Relaxed surfaces of Ti3NbB4 (Amm2)

Miller indices refer to the conventional cell with roughly a = 6.2 Å, b = 3.3 Å, c = 8.6 Å. A slab's termination, or an adsorbate's site, needn't be the most stable one. Unless it was free, the lattice is the bulk crystal's, which may come from another functional.

A (001) slab (8 B, 2 Nb and 6 Ti atoms), relaxed in RPBE with the first 8 atoms held:
16
Lattice="3.3104 0 0 0 6.1853 0 0 0 21.5865" pbc="T T F"
Ti 0 0 6.216
Nb 0 3.093 6.207
B 1.655 1.542 6.935
B 1.655 4.643 6.935
B 1.655 0 7.872
B 1.655 3.093 7.907
Ti 0 1.529 8.633
Ti 0 4.657 8.633
Ti 1.655 0 10.482
Nb 1.655 3.093 10.476
B 0 1.537 11.234
B 0 4.648 11.234
B 0 0 12.179
B 0 3.093 12.211
Ti 1.655 1.532 12.887
Ti 1.655 4.654 12.887

A (001) slab with H added as an adsorbate (16 B, 1 H, 4 Nb and 12 Ti atoms), relaxed in RPBE with the first 16 atoms held:
33
Lattice="-6.6208 0 0 -3.3104 -6.1853 0 0 0 21.5865" pbc="T T F"
Ti -8.276 -4.656 6.224
Ti -4.966 -4.656 6.224
Ti -4.966 -1.53 6.224
Ti -1.655 -1.53 6.224
B -6.621 -3.093 6.896
B -3.31 -3.093 6.896
B -3.31 0 6.933
B 0 0 6.933
B -6.621 -4.65 7.882
B -3.31 -4.65 7.882
B -6.621 -1.535 7.882
B -3.31 -1.535 7.882
Nb -4.966 -3.093 8.631
Nb -1.655 -3.093 8.631
Ti -4.966 0 8.633
Ti -1.655 0 8.633
Ti -6.613 -4.644 10.48
Ti -3.319 -4.644 10.48
Ti -6.613 -1.541 10.48
Ti -3.319 -1.541 10.48
B -4.966 -6.17 11.223
B -4.966 -3.093 11.242
B -1.655 -3.093 11.169
B -4.966 -0.015 11.223
B -8.276 -4.676 12.117
B -1.655 -1.509 12.117
B -4.966 -4.619 12.211
B -4.966 -1.566 12.211
Ti -3.31 0 12.873
Ti 0 0 12.873
Nb -6.765 -3.093 12.974
Nb -3.166 -3.093 12.974
H -1.655 -3.093 14.299

A (001) slab with H added as an adsorbate (16 B, 1 H, 4 Nb and 12 Ti atoms), relaxed in RPBE with the first 16 atoms held:
33
Lattice="-6.6208 0 0 -3.3104 -6.1853 0 0 0 21.5865" pbc="T T F"
Ti -8.276 -4.656 6.224
Ti -4.966 -4.656 6.224
Ti -4.966 -1.53 6.224
Ti -1.655 -1.53 6.224
B -6.621 -3.093 6.896
B -3.31 -3.093 6.896
B -3.31 0 6.933
B 0 0 6.933
B -6.621 -4.65 7.882
B -3.31 -4.65 7.882
B -6.621 -1.535 7.882
B -3.31 -1.535 7.882
Nb -4.966 -3.093 8.631
Nb -1.655 -3.093 8.631
Ti -4.966 0 8.633
Ti -1.655 0 8.633
Ti -6.621 -4.656 10.487
Ti -3.311 -4.661 10.472
Ti -6.621 -1.529 10.459
Ti -3.31 -1.529 10.486
B -8.274 -6.18 11.237
B -4.968 -6.18 11.237
B -4.958 -3.093 11.204
B -1.663 -3.093 11.204
B -4.999 -1.54 12.138
B -1.622 -1.54 12.138
B -8.283 -4.638 12.194
B -4.959 -4.638 12.194
Ti -3.311 -6.185 12.881
Nb -6.621 -3.081 12.891
Ti -3.31 -0.091 12.949
Nb -3.311 -3.002 12.952
H -3.31 -1.54 14.27

A (001) slab with H added as an adsorbate (16 B, 1 H, 4 Nb and 12 Ti atoms), relaxed in RPBE with the first 16 atoms held:
33
Lattice="-6.6208 0 0 -3.3104 -6.1853 0 0 0 21.5865" pbc="T T F"
Nb -6.621 -3.093 6.207
Nb -3.31 -3.093 6.207
Ti -3.31 0 6.216
Ti 0 0 6.216
B -8.276 -4.643 6.935
B -4.966 -4.643 6.935
B -4.966 -1.542 6.935
B -1.655 -1.542 6.935
B -4.966 -3.093 7.907
B -1.655 -3.093 7.907
B -4.966 0 7.872
B -1.655 0 7.872
Ti -6.621 -4.657 8.633
Ti -3.31 -4.657 8.633
Ti -6.621 -1.529 8.633
Ti -3.31 -1.529 8.633
Nb -4.966 -3.097 10.479
Nb -1.655 -3.088 10.479
Ti -4.966 0 10.46
Ti -1.655 0 10.49
B -6.617 -4.644 11.234
B -3.314 -4.643 11.235
B -6.624 -1.542 11.235
B -3.307 -1.541 11.234
B -6.584 0 12.14
B -3.347 0 12.138
B -6.621 -3.092 12.234
B -3.31 -3.093 12.234
Ti -4.966 -4.751 12.95
Ti -8.276 -4.658 12.877
Ti -4.965 -1.527 12.877
Ti -1.656 -1.434 12.95
H -1.656 0 14.278
